Relaxed structures from a DFT study of one Bi atom on free-standing monolayer 1H-NbS2 with two S vacancies, one in each face and as close as they can be

They can include metastable forms and reference structures, such as a clean host or a free molecule. Learned potentials proposed many of the starting structures, and made any amorphous part.

A slab (BiNb16S30), relaxed in rev-vdW-DF2:
47
Lattice="13.3287 0 0 -6.6643 11.543 0 0 0 17" pbc="T T F"
S 3.28 0.019 6.539
S 6.662 0.011 6.548
S 10.032 0.016 6.511
S 1.667 2.821 6.532
S 11.661 2.844 6.511
S 9.982 5.765 6.548
S 5.055 8.69 6.535
S 8.28 8.693 6.542
S 4.991 2.881 6.577
S 8.324 2.886 6.571
S 0.002 5.786 6.567
S 3.352 5.759 6.551
S 6.663 5.779 6.579
S 1.658 8.648 6.568
S -1.659 8.652 6.572
Nb 1.566 0.895 8.021
Nb 11.752 0.909 7.971
Nb 6.67 9.734 8.032
Nb 5.014 0.945 8.118
Nb 8.333 0.948 8.109
Nb 0.005 3.804 8.082
Nb 6.664 3.845 8.143
Nb 3.321 3.862 8.123
Nb 10.006 3.853 8.11
Nb -1.688 6.711 8.128
Nb 1.702 6.712 8.129
Nb 4.979 6.735 8.124
Nb 8.352 6.727 8.12
Nb -3.359 9.631 8.108
Nb 0.009 9.644 8.129
Nb 3.374 9.634 8.089
S 3.222 0.003 9.642
S -1.6 2.791 9.63
S 1.597 2.79 9.645
S 8.27 8.748 9.646
S 5.05 8.76 9.649
S 3.448 11.535 9.631
S 6.671 0.017 9.701
S 4.972 2.869 9.683
S 8.351 2.871 9.675
S 0.004 5.751 9.666
S 3.35 5.76 9.708
S 6.663 5.801 9.683
S 9.983 5.755 9.702
S -1.674 8.66 9.674
S 1.685 8.661 9.669
Bi 13.18 0.157 10.489

A slab (BiNb16S30), relaxed in rev-vdW-DF2:
47
Lattice="13.3287 0 0 -6.6643 11.543 0 0 0 17" pbc="T T F"
S 3.278 0.022 6.538
S 6.662 0.014 6.547
S 10.034 0.019 6.512
S 1.667 2.822 6.532
S 11.664 2.844 6.512
S 3.351 5.76 6.549
S 9.983 5.767 6.547
S 5.054 8.688 6.532
S 8.283 8.693 6.539
S 4.99 2.882 6.577
S 8.325 2.888 6.571
S 0.003 5.784 6.567
S 6.663 5.78 6.577
S 1.656 8.648 6.568
S -1.659 8.652 6.571
Nb 1.567 0.899 8.024
Nb 11.754 0.909 7.974
Nb 6.669 9.736 8.024
Nb 5.014 0.945 8.118
Nb 8.332 0.949 8.109
Nb 0.006 3.804 8.086
Nb 6.664 3.848 8.143
Nb 3.322 3.864 8.122
Nb 10.008 3.853 8.109
Nb -1.686 6.712 8.128
Nb 1.702 6.712 8.128
Nb 4.979 6.734 8.122
Nb 8.352 6.727 8.118
Nb -3.359 9.634 8.106
Nb 0.008 9.647 8.128
Nb 3.373 9.636 8.086
S 3.221 0.004 9.642
S -1.6 2.79 9.631
S 1.601 2.79 9.645
S 5.048 8.761 9.645
S 8.271 8.75 9.642
S 3.448 11.534 9.631
S 6.671 0.018 9.701
S 4.972 2.869 9.682
S 8.351 2.873 9.674
S 0.004 5.753 9.667
S 3.35 5.761 9.709
S 6.665 5.802 9.682
S 9.983 5.757 9.701
S -1.674 8.661 9.673
S 1.684 8.662 9.667
Bi 13.164 0.1 10.488
